Relaxed surfaces of CaPb4Te5 (I4/m)

Miller indices refer to the conventional cell with roughly a = 10.2 Å, c = 6.5 Å. A slab's termination, or an adsorbate's site, needn't be the most stable one. Unless it was free, the lattice is the bulk crystal's, which may come from another functional.

A (001) slab (4 Ca, 16 Pb and 20 Te atoms), relaxed in r2SCAN+rVV10:
40
Lattice="10.2311 0 0 0 10.2311 0 0 0 24.7213" pbc="T T F"
Te 7.24 0.995 7.471
Te 0.995 2.991 7.471
Te 5.116 5.116 7.494
Te 9.236 7.24 7.471
Te 2.991 9.236 7.471
Pb 4.09 2.077 7.682
Pb 8.154 4.09 7.682
Pb 2.077 6.141 7.682
Pb 6.141 8.154 7.682
Ca 0 0 7.775
Pb 7.17 1.016 10.546
Pb 1.016 3.061 10.546
Pb 9.215 7.17 10.546
Pb 3.061 9.215 10.546
Ca 5.116 5.116 10.629
Te 4.115 2.086 10.713
Te 8.145 4.115 10.713
Te 2.086 6.116 10.713
Te 6.116 8.145 10.713
Te 0 0 10.867
Te 5.116 5.116 13.854
Te 7.202 1 14.008
Te 1 3.03 14.008
Te 9.231 7.202 14.008
Te 3.03 9.231 14.008
Ca 0 0 14.092
Pb 4.099 2.055 14.175
Pb 8.176 4.099 14.175
Pb 2.055 6.132 14.175
Pb 6.132 8.176 14.175
Ca 5.116 5.116 16.946
Pb 7.193 1.026 17.04
Pb 1.026 3.039 17.04
Pb 9.205 7.193 17.04
Pb 3.039 9.205 17.04
Te 0 0 17.227
Te 4.121 2.125 17.25
Te 8.106 4.121 17.25
Te 2.125 6.11 17.25
Te 6.11 8.106 17.25

A (310) slab (4 Ca, 16 Pb and 20 Te atoms), relaxed in r2SCAN+rVV10:
40
Lattice="6.4675 0 0 3.2338 16.1768 0 0 0 24.816" pbc="T T F"
Te 6.441 0.098 7.49
Te 3.231 3.241 7.506
Te 3.189 9.703 7.508
Te 6.518 6.384 7.564
Te 6.512 12.929 7.552
Ca 6.465 3.24 7.728
Pb 6.49 9.756 7.713
Pb 3.215 12.966 7.705
Pb 6.507 16.152 7.701
Pb 3.201 6.452 7.793
Pb 6.457 0.036 10.625
Pb 3.237 3.205 10.598
Pb 3.245 9.744 10.591
Pb 6.462 6.445 10.662
Ca 6.476 12.933 10.667
Te 3.242 12.958 10.747
Te 6.43 3.247 10.804
Te 6.431 9.764 10.77
Te 6.493 16.104 10.751
Te 3.271 6.466 10.875
Te 6.43 12.946 13.941
Te 3.27 9.648 14.046
Te 3.271 16.165 14.012
Te 3.209 3.308 14.065
Ca 3.225 6.479 14.149
Te 6.459 6.454 14.069
Pb 3.23 0.031 14.218
Pb 6.478 3.199 14.191
Pb 6.456 9.668 14.225
Pb 3.239 12.967 14.154
Pb 6.5 12.96 17.023
Pb 3.194 3.26 17.115
Pb 6.487 6.447 17.111
Pb 3.211 9.656 17.103
Ca 3.237 16.172 17.088
Te 6.494 3.137 17.326
Te 3.189 6.483 17.264
Te 6.512 9.709 17.308
Te 3.184 13.028 17.252
Te 6.47 16.171 17.31

A (110) slab (2 Ca, 8 Pb and 10 Te atoms), relaxed in r2SCAN+rVV10:
20
Lattice="6.4675 0 0 3.2338 7.2345 0 0 0 28.0358" pbc="T T F"
Te 3.234 1.338 7.55
Pb 6.468 1.486 7.768
Te 6.468 4.308 8.917
Pb 3.234 4.014 8.954
Ca 6.468 7.208 10.343
Te 3.234 7.214 10.408
Te 3.234 2.836 11.811
Pb 6.468 2.884 11.778
Te 6.468 5.811 13.248
Pb 3.234 5.836 13.312
Pb 3.234 1.398 14.724
Te 6.468 1.424 14.788
Te 3.234 4.399 16.225
Pb 6.468 4.351 16.257
Te 3.234 0.021 17.628
Ca 6.468 0.026 17.693
Te 6.468 2.926 19.119
Pb 3.234 3.221 19.082
Pb 6.468 5.748 20.268
Te 3.234 5.897 20.486

A (100) slab (6 Ca, 24 Pb and 30 Te atoms), relaxed in r2SCAN+rVV10 with the first 24 atoms held:
60
Lattice="6.4675 0 0 0 20.4622 0 0 0 30.3735" pbc="T T F"
Te 0 3.026 12.632
Pb 3.234 3.07 12.626
Te 0 13.257 12.632
Pb 3.234 13.301 12.626
Ca 0 0 13.644
Te 3.234 0 13.644
Ca 0 10.231 13.644
Te 3.234 10.231 13.644
Te 0 7.205 14.656
Pb 3.234 7.162 14.662
Te 0 17.436 14.656
Pb 3.234 17.393 14.662
Pb 0 4.097 15.69
Te 3.234 4.104 15.734
Pb 0 14.328 15.69
Te 3.234 14.335 15.734
Te 0 1.012 16.67
Pb 3.234 1.018 16.714
Te 0 11.243 16.67
Pb 3.234 11.25 16.714
Te 3.234 8.141 17.748
Pb 0 8.185 17.741
Pb 0 18.416 17.741
Te 3.234 18.372 17.748
Te 3.234 18.304 7.49
Pb 0 18.266 7.727
Te 0 5.189 8.45
Te 0 15.352 8.472
Ca 3.234 15.445 8.666
Ca 3.234 4.978 8.755
Te 3.234 2.084 9.511
Te 3.234 12.375 9.503
Pb 0 2.329 9.616
Pb 0 12.316 9.722
Pb 3.234 19.412 10.362
Te 0 9.294 10.629
Te 0 19.448 10.583
Pb 3.234 9.423 10.707
Pb 0 6.218 11.439
Te 3.234 6.174 11.543
Pb 0 16.422 11.538
Te 3.234 16.36 11.612
Te 0 15.334 18.721
Te 0 5.099 18.779
Ca 3.234 5.081 18.818
Ca 3.234 15.314 18.809
Pb 0 12.065 19.672
Te 3.234 12.245 19.685
Te 3.234 2.077 19.818
Pb 0 2.036 19.959
Pb 3.234 9.192 20.634
Te 0 9.188 20.786
Pb 3.234 19.099 20.757
Te 0 19.343 20.853
Pb 0 16.413 21.591
Pb 0 5.902 21.756
Te 3.234 6.094 21.805
Te 3.234 16.241 21.769
Pb 3.234 3.191 22.651
Te 0 3.037 22.882
